Relaxed structures from a DFT study of interstitial H near the interface of amorphous Al2O3 on amorphous InGaZn4O7

They can include metastable forms and reference structures, such as a clean host or a free molecule. Learned potentials proposed many of the starting structures, and made any amorphous part.

A periodic cell (Al52Ga11HIn11O155Zn44, net moment 1 μB), relaxed in r2SCAN:
274
Lattice="11 0 0 0 11 0 0 0 25.5228" pbc="T T T"
Al 3.614 1.345 0.037
Zn 3.552 4.382 0.054
Zn 0.545 1.321 0.214
O 5.502 3.879 0.167
O 8.551 7.745 0.174
Al 10.67 4.565 0.353
Zn 2.227 6.968 0.399
Zn 10.502 7.887 0.449
Zn 5.078 8.628 0.399
Ga 6.631 0.49 0.52
O 6.995 9.72 0.593
In 7.55 5.803 0.677
O 3.196 8.841 0.794
Zn 8.607 2.296 1.425
O 2.985 5.59 1.442
O 6.001 7.192 1.435
O 3.946 1.865 1.692
O 10.409 1.539 1.827
O 6.864 1.36 2.121
O 7.738 3.97 2.058
O 10.842 4.455 2.14
O 0.873 7.587 2.077
In 7.74 8.439 2.14
In 5.683 3.183 2.284
Zn 4.458 6.5 2.392
Zn 1.35 5.671 2.588
O 8.681 6.577 2.55
Zn 2.357 8.884 2.641
Zn 10.703 10.885 2.801
Ga 3.051 0.948 3.046
O 9.54 9.337 2.985
O 1.67 10.675 3.025
Zn 0.328 2.759 3.17
O 4.866 4.861 3.336
Zn 10.498 7.661 3.514
In 8.936 4.797 3.629
O 3.8 7.9 3.62
O 6.966 9.577 3.682
Zn 6.339 0.603 3.843
O 2.157 2.421 3.802
O 4.416 10.962 3.79
O 5.459 2.479 4.41
Zn 5.24 8.986 4.428
O 1.942 5.46 4.452
Ga 8.669 10.004 4.642
O 10.187 3.349 4.707
In 3.418 3.838 4.694
O 10.303 0.155 4.803
Zn 5.748 5.76 4.829
O 0.967 8.396 4.811
O 9.946 6.338 5.029
Zn 2.624 7.274 5.077
Zn 1.085 10.355 5.15
O 7.568 5.002 5.27
O 7.689 0.45 5.356
Zn 4.347 0.615 5.647
O 6.383 7.394 5.555
In 0.363 4.822 5.755
Zn 9.449 1.605 5.891
Ga 8.157 6.852 5.905
O 8.928 8.671 5.909
O 2.491 0.286 6.137
O 4.669 4.672 6.104
In 6.468 3.256 6.183
O 5.033 9.783 6.208
O 1.87 3.593 6.643
In 10.824 7.99 6.563
O 3.298 7.713 6.827
Zn 6.646 10.812 6.892
Zn 1.542 1.671 6.978
O 5.437 1.477 7.052
O 8.224 2.485 7.157
Zn 5.368 8.131 7.193
Zn 2.943 9.638 7.315
O 0.602 6.196 7.421
O 0.881 9.495 7.469
O 10.737 1.5 7.577
O 8.706 6.8 7.739
Zn 4.69 5.131 7.979
O 6.254 4.038 8.239
Zn 2.358 6.84 8.235
O 6.781 9.654 8.421
Zn 9.721 2.878 8.534
Ga 1.994 3.856 8.498
O 5.602 6.776 8.531
Zn 4.253 1.207 8.552
Zn 0.077 10.843 8.561
Zn 7.015 2.335 8.776
Zn 7.31 5.617 8.832
O 2.602 2.153 8.897
Zn 10.25 5.717 8.873
O 3.899 10.316 8.905
In 8.366 8.501 9.029
O 3.122 5.144 9.135
O 0.412 4.018 9.403
O 8.806 4.469 9.392
O 9.556 10.118 9.678
O 5.704 1.396 9.935
O 2.434 7.711 9.911
Zn 5.722 10.245 10.046
O 8.599 2.026 10.093
O 1.219 0.009 10.19
O 10.489 7.139 10.195
O 7.535 7.117 10.392
Zn 5.529 7.331 10.364
In 2.88 9.635 10.636
Ga 8.568 0.336 10.791
In 2.161 1.744 10.959
Ga 8.431 3.674 11.115
Ga 1.102 7.261 11.056
Zn 3.434 5.135 11.172
Zn 0.376 4.405 11.343
O 4.784 8.877 11.255
Zn 10.894 10.076 11.292
Ga 5.395 2.458 11.381
O 6.606 3.875 11.367
O 7.172 10.371 11.36
O 3.716 3.219 11.562
Zn 9.05 6.976 11.57
O 3.471 0.332 11.805
O 9.568 5.003 11.867
O 4.901 6.182 11.911
O 1.118 8.822 12.03
O 0.659 2.643 12.118
O 1.673 5.765 12.072
O 9.747 0.292 12.22
Zn 6.304 5.239 12.722
O 8.466 2.618 12.886
O 9.206 8.345 12.922
Zn 4.72 7.884 12.967
Zn 7.703 9.552 13.003
Ga 10.165 1.9 13.081
O 5.597 1.644 13.154
Al 4.075 0.539 13.417
Zn 9.887 5.408 13.734
Zn 10.948 8.623 13.664
O 3.01 7.549 13.873
Zn 4.272 3.239 14.042
O 7.953 5.989 13.952
Al 2.027 6.084 14.043
Ga 7.107 2.379 14.11
Zn 1.507 2.731 14.138
O 6.324 8.299 14.112
O 2.721 4.435 14.242
O 3.118 1.662 14.272
O 0.265 6.725 14.28
O 4.214 9.996 14.329
O 0.145 1.272 14.439
O 10.586 3.791 14.4
O 6.22 4.077 14.354
H 7.676 5.206 14.465
O 7.194 10.635 14.602
O 1.215 9.641 14.794
Al 2.834 8.938 14.935
Al 7.527 7.407 15.109
Al 5.765 9.772 15.262
Al 0.355 0.001 15.549
O 7.79 1.88 15.768
Al 8.12 0.168 15.979
O 4.321 5.668 16.022
O 1.842 6.013 16.025
O 9.024 7.805 15.955
O 9.706 10.408 15.954
O 4.59 3.222 16.134
Al 10.759 3.785 16.124
Al 5.859 4.76 16.105
Al 0.215 6.724 16.11
Al 2.948 4.412 16.158
O 1.489 3.244 16.276
O 6.742 6.382 16.275
O 5.317 0.145 16.564
O 10.128 5.43 16.633
O 3.182 8.451 16.58
O 6.402 8.889 16.685
O 7.417 4.169 16.963
Al 9.744 8.981 17.009
O 0.908 0.514 17.057
Al 4.831 1.772 17.113
O 0.352 8.223 17.082
O 9.843 2.87 17.249
Al 3.482 6.459 17.422
Al 1.608 1.98 17.542
Al 7.964 2.536 17.524
Al 8.565 5.374 17.578
O 7.735 0.011 17.729
Al 6.393 7.446 17.823
Al 1.946 8.677 17.84
O 3.282 1.529 17.946
O 3.061 4.694 17.949
Al 6.084 10.247 17.991
O 6.162 2.351 18.192
O 4.998 6.536 18.451
O 7.762 6.593 18.594
O 2.409 7.201 18.626
O 9.48 9.438 18.698
O 1.082 2.916 18.94
O 2.231 10.047 18.863
O 8.773 1.901 19.1
Al 10.191 3.067 19.12
O 9.162 4.571 19.118
O 5.945 8.813 19.067
O 5.102 0.147 19.339
Al 8.939 0.142 19.261
Al 3.338 0.357 19.282
Al 2.499 4.166 19.515
Al 5.737 3.08 19.727
O 3.937 3.076 20.115
O 6.442 4.676 20.062
O 1.116 5.29 20.066
Al 5.176 5.911 20.095
Al 10.001 8.499 20.086
Al 8.168 5.619 20.177
O 0.727 8.412 20.156
O 10.672 0.259 20.273
Al 2.008 6.956 20.339
Al 1.18 10.146 20.442
O 9.336 6.985 20.482
O 3.552 5.557 20.64
Al 5.023 8.627 20.577
O 7.751 10.789 20.565
O 2.445 0.424 20.814
Al 6.108 0.334 20.899
O 10.513 3.031 20.955
O 3.297 8.32 20.983
O 5.915 2.063 21.159
O 5.848 7.145 21.189
Al 0.547 4.371 21.433
Al 10.735 1.431 21.685
O 9.52 9.184 21.66
O 5.285 9.966 21.667
Al 4.266 2.614 21.861
O 2.163 3.76 22.039
O 8.351 5.545 22.039
O 1.816 6.632 22.146
Al 9.02 7.29 22.208
Al 8.4 10.472 22.242
O 0.943 10.064 22.376
O 9.222 1.121 22.53
Al 3.268 5.322 22.517
Al 2.342 0.314 22.608
O 3.964 1.132 22.782
O 4.704 4.076 22.813
Al 2.961 8.057 22.761
O 1.058 1.613 22.942
O 6.824 0.312 22.985
O 10.765 4.814 22.971
O 7.619 7.942 23.007
Al 5.965 7.21 23.093
O 4.201 6.816 23.158
O 10.427 7.488 23.291
O 7.536 3.37 23.397
Al 8.937 4.574 23.354
Al 10.609 9.304 23.396
Al 5.057 10.542 23.4
O 3.25 9.829 23.494
Al 7.884 1.653 23.556
Al 0.81 6.347 23.675
Al 1.634 3.257 23.778
O 8.954 9.943 23.91
Al 6.025 4.211 24.008
O 2.264 5.079 24.091
O 5.742 8.855 24.107
O 6.529 5.873 24.21
O 1.932 7.851 24.241
Al 7.69 8.88 24.57
O 3.022 2.732 24.745
Al 2.112 9.559 25.024
O 5.04 0.398 25.088
O 0.388 3.15 25.109
O 9.06 4.718 25.132
O 0.289 9.527 25.103
O 8 1.464 25.279
O 0.329 6.132 25.435
O 2.168 0.319 25.481

A periodic cell (Al52Ga11HIn11O155Zn44, net moment 1 μB), relaxed in r2SCAN:
274
Lattice="11 0 0 0 11 0 0 0 25.5228" pbc="T T T"
Al 3.633 1.36 0.048
Zn 3.573 4.401 0.055
Zn 0.561 1.33 0.218
O 5.524 3.894 0.181
O 8.569 7.757 0.183
Al 10.692 4.579 0.356
Zn 2.252 6.978 0.389
Zn 10.523 7.903 0.445
Zn 5.095 8.641 0.389
Ga 6.658 0.508 0.524
O 7.021 9.739 0.59
In 7.569 5.819 0.674
O 3.215 8.849 0.8
Zn 8.622 2.316 1.437
O 2.993 5.604 1.447
O 6.012 7.201 1.441
O 3.951 1.878 1.708
O 10.422 1.554 1.839
O 6.879 1.373 2.132
O 7.751 3.99 2.071
O 10.85 4.472 2.146
O 0.871 7.601 2.083
In 7.743 8.455 2.132
In 5.691 3.194 2.289
Zn 4.463 6.517 2.393
Zn 1.352 5.698 2.583
O 8.699 6.602 2.575
Zn 2.352 8.9 2.637
Zn 10.709 10.892 2.813
Ga 3.038 0.95 3.048
O 9.529 9.358 2.973
O 1.661 10.682 3.019
Zn 0.325 2.777 3.171
O 4.854 4.872 3.338
Zn 10.469 7.665 3.511
O 3.782 7.903 3.623
In 8.927 4.816 3.65
O 6.942 9.578 3.67
Zn 6.312 0.615 3.85
O 2.153 2.433 3.8
O 4.402 10.976 3.798
O 5.478 2.499 4.396
O 1.933 5.461 4.448
Zn 5.237 8.966 4.441
Ga 8.637 10.005 4.626
O 10.179 3.36 4.706
In 3.405 3.842 4.686
O 10.263 0.159 4.8
Zn 5.716 5.752 4.848
O 0.907 8.357 4.82
O 9.933 6.301 5.05
Zn 2.591 7.294 5.073
Zn 0.994 10.301 5.237
O 7.543 5.01 5.281
O 7.654 0.433 5.371
O 6.335 7.387 5.574
Zn 4.297 0.57 5.665
In 0.357 4.82 5.75
O 8.896 8.635 5.84
Zn 9.411 1.581 5.915
Ga 8.104 6.847 5.928
O 2.445 0.26 6.123
O 4.643 4.648 6.109
In 6.442 3.236 6.196
O 4.998 9.767 6.203
O 1.827 3.589 6.63
In 10.747 7.932 6.584
O 3.249 7.718 6.827
Zn 6.603 10.798 6.903
O 5.388 1.464 7.036
Zn 1.515 1.651 6.974
O 8.191 2.477 7.165
Zn 5.339 8.15 7.242
Zn 2.876 9.626 7.346
O 0.552 6.157 7.434
O 0.79 9.514 7.368
O 10.697 1.503 7.554
O 8.702 6.836 7.746
Zn 4.675 5.114 7.992
O 6.243 4.033 8.235
Zn 2.338 6.783 8.213
O 6.679 9.588 8.397
Ga 1.976 3.82 8.501
O 5.581 6.756 8.538
Zn 0.024 10.833 8.541
Zn 4.246 1.194 8.58
Zn 9.704 2.863 8.555
O 2.532 2.077 8.789
Zn 6.989 2.349 8.82
Zn 7.289 5.593 8.886
Zn 10.232 5.712 8.948
O 3.822 10.308 8.923
O 3.096 5.117 9.101
In 8.251 8.466 9.113
O 0.397 3.984 9.408
O 8.794 4.45 9.406
O 9.47 10.089 9.561
O 5.691 1.371 9.944
O 2.35 7.666 9.865
O 8.574 2.013 10.091
Zn 5.641 10.215 10.07
O 1.092 10.917 10.166
O 10.435 7.109 10.274
O 7.497 7.038 10.422
Zn 5.476 7.269 10.394
Ga 8.524 0.3 10.723
In 2.786 9.568 10.654
In 2.104 1.649 10.863
Ga 1.084 7.19 11.081
Ga 8.429 3.652 11.156
Zn 3.458 5.055 11.224
O 4.719 8.832 11.24
Zn 10.717 9.793 11.225
O 3.641 3.141 11.297
O 7.181 10.255 11.275
Ga 5.368 2.444 11.425
O 6.61 3.86 11.415
Zn 0.379 4.364 11.376
Zn 8.953 6.943 11.731
O 3.262 0.234 11.846
O 9.604 4.936 11.907
O 4.903 6.128 11.936
O 1.167 8.771 12.008
O 9.757 0.244 12.088
O 0.709 2.597 12.095
O 1.687 5.703 12.079
O 9.383 8.646 12.606
Zn 6.442 5.332 12.761
Ga 10.251 1.747 12.926
O 8.604 2.598 12.894
Zn 4.697 7.845 12.982
Zn 7.735 9.612 13.017
O 5.367 1.616 13.082
Al 3.96 0.528 13.401
O 7.996 6.311 13.566
Zn 10.996 8.66 13.659
Zn 9.704 5.349 13.837
O 2.97 7.513 13.876
Al 1.987 6.014 14.022
Zn 1.562 2.802 14.14
O 6.295 8.338 14.09
Zn 4.471 3.07 14.167
O 2.881 4.405 14.224
O 0.213 6.778 14.233
O 4.189 10.002 14.344
O 3.038 1.636 14.356
O 0.049 4.096 14.423
O 6.261 4.149 14.386
O 0.1 1.412 14.466
Ga 7.82 3.119 14.477
O 7.244 10.598 14.635
O 1.241 9.717 14.768
H 8.82 4.327 14.94
Al 2.831 8.927 14.916
Al 7.555 7.372 14.958
Al 5.768 9.797 15.242
Al 0.392 0.085 15.532
O 9.005 7.923 15.834
O 7.908 1.923 15.873
Al 8.139 0.201 15.979
O 4.371 5.739 16.027
O 1.808 5.955 15.957
Al 0.238 6.792 16.042
O 9.755 10.492 15.961
Al 5.922 4.845 16.087
O 4.654 3.27 16.19
Al 10.953 3.966 16.186
Al 3.047 4.44 16.152
O 6.858 6.411 16.244
O 1.614 3.269 16.309
O 5.364 0.199 16.559
O 3.156 8.414 16.567
O 10.167 5.553 16.681
O 6.266 8.895 16.702
O 0.97 0.557 17.044
O 7.426 4.199 17.009
O 0.361 8.265 17.04
Al 9.749 9.025 16.955
Al 4.911 1.803 17.146
O 9.956 3.026 17.234
Al 3.535 6.526 17.429
Al 1.689 2.002 17.546
Al 8.048 2.599 17.572
Al 8.595 5.415 17.572
O 7.759 10.952 17.729
Al 6.444 7.483 17.809
Al 1.939 8.694 17.832
O 3.113 4.763 17.948
O 3.351 1.553 17.971
Al 6.091 10.241 17.973
O 6.242 2.355 18.246
O 5.046 6.583 18.455
O 7.798 6.622 18.599
O 2.425 7.227 18.628
O 9.532 9.433 18.679
O 1.159 2.943 18.947
O 2.244 10.061 18.856
O 8.904 1.882 19.029
Al 10.274 3.108 19.097
O 9.166 4.569 19.125
O 6.033 8.835 19.108
Al 8.972 0.125 19.227
O 5.122 0.141 19.334
Al 3.364 0.357 19.277
Al 2.547 4.203 19.5
Al 5.772 3.111 19.75
O 3.976 3.118 20.124
O 6.472 4.707 20.079
O 1.153 5.306 20.071
Al 5.21 5.945 20.096
Al 10.032 8.502 20.076
Al 8.196 5.635 20.179
O 0.758 8.421 20.169
O 10.711 0.256 20.287
Al 2.041 6.977 20.342
Al 1.21 10.155 20.445
O 9.379 6.985 20.488
O 3.586 5.59 20.645
Al 5.073 8.653 20.586
O 7.796 10.841 20.565
O 2.484 0.426 20.818
Al 6.136 0.35 20.864
O 10.558 3.045 20.942
O 3.338 8.345 20.99
O 5.934 2.072 21.17
O 5.877 7.164 21.21
Al 0.589 4.381 21.433
Al 10.765 1.446 21.675
O 9.535 9.19 21.654
O 5.328 9.997 21.674
Al 4.283 2.634 21.866
O 8.376 5.561 22.048
O 2.202 3.775 22.054
O 1.848 6.649 22.151
Al 9.047 7.308 22.207
Al 8.436 10.501 22.238
O 0.979 10.067 22.388
O 9.259 1.147 22.54
Al 3.299 5.343 22.522
Al 2.372 0.326 22.609
O 3.986 1.155 22.797
O 4.731 4.092 22.826
Al 2.992 8.078 22.764
O 1.086 1.626 22.943
O 6.866 0.324 23.018
O 10.798 4.819 22.975
O 7.649 7.946 23.023
Al 5.991 7.224 23.102
O 4.226 6.833 23.175
O 10.453 7.501 23.297
O 7.564 3.385 23.41
Al 8.966 4.588 23.356
Al 10.639 9.316 23.396
Al 5.093 10.573 23.402
O 3.284 9.849 23.505
Al 7.92 1.668 23.57
Al 0.836 6.362 23.674
Al 1.657 3.269 23.783
O 8.989 9.956 23.908
Al 6.051 4.221 24.016
O 2.289 5.098 24.101
O 5.771 8.873 24.11
O 6.547 5.884 24.227
O 1.954 7.871 24.242
Al 7.718 8.9 24.567
O 3.04 2.749 24.761
Al 2.137 9.575 25.026
O 5.063 0.42 25.101
O 0.409 3.16 25.119
O 9.082 4.734 25.139
O 0.313 9.543 25.111
O 8.033 1.484 25.295
O 0.352 6.145 25.438
O 2.188 0.332 25.499

A periodic cell (Al52Ga11HIn11O155Zn44, net moment 1 μB), relaxed in r2SCAN:
274
Lattice="11 0 0 0 11 0 0 0 25.5228" pbc="T T T"
Al 3.621 1.361 0.043
Zn 3.553 4.39 0.059
Zn 0.552 1.331 0.23
O 5.5 3.878 0.169
O 8.563 7.766 0.181
Al 10.681 4.573 0.355
Zn 2.231 6.986 0.407
Zn 5.085 8.642 0.404
Ga 6.638 0.507 0.521
Zn 10.512 7.901 0.46
O 7.004 9.738 0.595
In 7.56 5.818 0.687
O 3.202 8.855 0.798
Zn 8.614 2.305 1.437
O 2.988 5.601 1.442
O 6.005 7.208 1.44
O 3.945 1.876 1.699
O 10.413 1.543 1.838
O 6.869 1.368 2.127
O 7.739 3.978 2.062
O 10.851 4.46 2.14
O 0.876 7.594 2.08
In 7.745 8.451 2.145
In 5.685 3.19 2.291
Zn 4.465 6.506 2.394
Zn 1.355 5.678 2.595
O 8.682 6.582 2.551
Zn 2.36 8.893 2.65
Zn 10.707 10.891 2.824
O 9.541 9.341 2.999
O 1.67 10.679 3.033
Ga 3.05 0.95 3.051
Zn 0.332 2.767 3.177
O 4.867 4.867 3.342
Zn 10.501 7.664 3.524
In 8.938 4.802 3.635
O 3.797 7.9 3.623
O 6.964 9.572 3.694
Zn 6.344 0.598 3.844
O 2.159 2.424 3.809
O 4.421 10.962 3.782
O 5.455 2.477 4.418
Zn 5.233 8.986 4.438
O 1.939 5.458 4.46
O 10.188 3.351 4.713
In 3.419 3.841 4.7
Ga 8.668 9.997 4.659
O 10.299 0.15 4.818
Zn 5.742 5.767 4.839
O 0.962 8.388 4.818
O 9.944 6.333 5.033
Zn 2.623 7.273 5.08
Zn 1.075 10.342 5.194
O 7.562 5.003 5.269
O 7.681 0.439 5.371
Zn 4.35 0.631 5.636
O 6.38 7.397 5.573
In 0.362 4.821 5.769
Zn 9.446 1.601 5.897
Ga 8.154 6.842 5.912
O 8.927 8.662 5.925
O 2.501 0.299 6.133
O 4.671 4.67 6.111
In 6.466 3.257 6.186
O 4.995 9.781 6.215
In 10.824 7.986 6.579
O 1.877 3.598 6.661
O 3.3 7.697 6.83
Zn 6.623 10.799 6.895
Zn 1.537 1.677 6.956
O 5.435 1.473 7.059
O 8.224 2.487 7.156
Zn 5.371 8.127 7.216
Zn 2.967 9.634 7.311
O 0.591 6.191 7.439
O 0.892 9.521 7.429
O 10.741 1.505 7.576
O 8.694 6.773 7.743
Zn 4.688 5.127 7.987
O 6.251 4.03 8.248
Zn 2.372 6.803 8.228
O 6.717 9.607 8.404
Zn 9.725 2.88 8.529
Ga 2 3.831 8.521
Zn 4.254 1.196 8.561
O 5.59 6.764 8.557
Zn 0.109 10.854 8.565
Zn 7.015 2.33 8.772
O 2.596 2.126 8.922
Zn 7.303 5.593 8.858
Zn 10.248 5.722 8.908
O 3.87 10.311 8.938
In 8.297 8.451 9.022
O 3.134 5.109 9.164
O 0.415 3.997 9.415
O 8.815 4.456 9.398
O 9.509 10.079 9.554
O 5.71 1.396 9.931
O 2.421 7.676 9.89
O 8.603 2.011 10.091
Zn 5.659 10.201 10.052
O 1.151 10.966 10.241
O 10.471 7.116 10.254
O 7.524 7.074 10.406
Zn 5.513 7.286 10.41
Ga 8.529 0.281 10.676
In 2.835 9.601 10.665
In 2.169 1.689 10.969
Ga 8.464 3.66 11.122
Ga 1.115 7.204 11.057
Zn 3.48 5.104 11.204
Zn 10.744 9.798 11.181
Zn 0.399 4.375 11.345
O 4.739 8.83 11.286
O 7.147 10.336 11.304
Ga 5.443 2.452 11.387
O 6.657 3.859 11.425
O 3.751 3.188 11.613
Zn 8.985 6.949 11.67
O 3.479 0.304 11.822
O 9.623 4.933 11.891
O 4.932 6.132 11.969
O 1.187 8.79 11.995
O 9.739 0.209 12.073
O 1.686 5.718 12.079
O 0.711 2.63 12.178
O 9.352 8.617 12.617
Zn 6.473 5.314 12.772
Ga 10.216 1.713 12.889
O 8.593 2.633 12.966
Zn 4.683 7.825 13.006
Zn 7.708 9.585 12.988
O 5.663 1.604 13.135
Al 4.12 0.533 13.419
O 7.954 6.251 13.644
Zn 10.992 8.694 13.601
Zn 9.649 5.402 13.775
Zn 4.288 3.294 13.918
O 2.932 7.497 13.922
Al 1.91 6.033 14.012
Ga 7.137 2.415 14.1
O 6.322 8.362 14.098
Zn 1.557 2.671 14.215
O 2.719 4.433 14.245
O 0.154 6.775 14.156
O 3.197 1.681 14.279
O 6.18 4.06 14.327
O 0.05 1.38 14.449
O 4.2 9.988 14.351
O 7.201 10.68 14.596
O 10.549 3.982 14.692
O 1.221 9.727 14.748
H 9.973 3.213 14.817
Al 2.809 8.936 14.926
Al 7.544 7.356 14.98
Al 5.779 9.786 15.248
Al 0.336 0.063 15.529
O 7.894 1.943 15.774
O 9.08 7.894 15.796
O 9.694 10.485 15.944
Al 8.098 0.216 15.989
Al 5.881 4.813 16.034
O 1.41 5.739 15.956
O 4.272 5.735 16.016
Al 10.957 6.914 15.965
O 4.622 3.284 16.174
Al 3.039 4.378 16.155
O 6.746 6.438 16.23
O 1.625 3.199 16.272
Al 0.141 4.278 16.399
O 5.354 0.199 16.549
O 3.116 8.375 16.561
O 6.34 8.918 16.698
O 10.032 5.687 16.782
O 0.91 0.532 17.042
O 7.405 4.229 16.954
O 0.331 8.322 17.008
Al 9.708 9.056 16.977
Al 4.875 1.816 17.124
O 10.031 3.182 17.252
Al 1.639 1.973 17.547
Al 8.055 2.651 17.478
Al 3.541 6.493 17.486
Al 8.534 5.393 17.644
O 7.741 10.955 17.724
Al 6.4 7.48 17.809
Al 1.902 8.675 17.83
O 3.317 1.529 17.945
O 3.039 4.76 17.939
Al 6.077 10.262 17.985
O 6.231 2.37 18.199
O 5.028 6.551 18.472
O 7.737 6.63 18.62
O 2.395 7.212 18.626
O 9.487 9.431 18.688
O 2.234 10.049 18.842
O 8.912 1.882 18.919
O 1.149 2.944 18.942
Al 10.247 3.126 19.093
O 5.945 8.833 19.078
Al 8.959 0.143 19.221
O 9.088 4.553 19.181
O 5.115 0.167 19.336
Al 3.352 0.35 19.269
Al 2.522 4.19 19.518
Al 5.766 3.102 19.72
O 3.967 3.112 20.102
O 6.441 4.7 20.093
O 1.113 5.303 20.062
Al 5.185 5.933 20.122
O 0.727 8.42 20.142
Al 9.999 8.497 20.081
Al 8.141 5.642 20.221
O 10.684 0.26 20.268
Al 2.004 6.971 20.343
Al 1.186 10.152 20.434
O 9.342 6.984 20.495
O 3.55 5.582 20.637
Al 5.033 8.647 20.587
O 7.781 10.856 20.55
O 2.458 0.421 20.801
Al 6.124 0.356 20.888
O 10.534 3.038 20.928
O 3.303 8.338 20.984
O 5.935 2.085 21.153
O 5.858 7.167 21.206
Al 0.552 4.383 21.432
O 9.511 9.193 21.648
Al 10.75 1.443 21.669
O 5.306 9.989 21.666
Al 4.289 2.635 21.85
O 2.171 3.78 22.032
O 8.338 5.575 22.071
O 1.818 6.648 22.146
Al 9.024 7.314 22.22
Al 8.419 10.504 22.232
O 0.952 10.069 22.369
O 9.24 1.151 22.529
Al 3.272 5.337 22.522
Al 2.356 0.325 22.595
O 3.977 1.15 22.763
O 4.712 4.096 22.81
Al 2.965 8.075 22.763
O 1.075 1.624 22.924
O 6.843 0.331 22.982
O 10.763 4.825 22.966
O 7.625 7.958 23.026
Al 5.97 7.229 23.113
O 4.204 6.831 23.159
O 10.437 7.508 23.293
O 7.541 3.386 23.405
Al 8.94 4.591 23.366
Al 10.623 9.321 23.402
Al 5.07 10.564 23.398
O 3.258 9.85 23.492
Al 7.9 1.67 23.562
Al 0.815 6.362 23.678
Al 1.643 3.263 23.773
O 8.969 9.964 23.902
Al 6.028 4.224 24.017
O 2.266 5.089 24.089
O 5.744 8.877 24.111
O 6.522 5.888 24.231
O 1.94 7.866 24.243
Al 7.705 8.905 24.576
O 3.032 2.742 24.739
Al 2.122 9.576 25.029
O 5.049 0.422 25.083
O 0.395 3.156 25.105
O 9.068 4.732 25.141
O 0.299 9.543 25.107
O 8.012 1.478 25.284
O 0.335 6.143 25.435
O 2.176 0.334 25.487
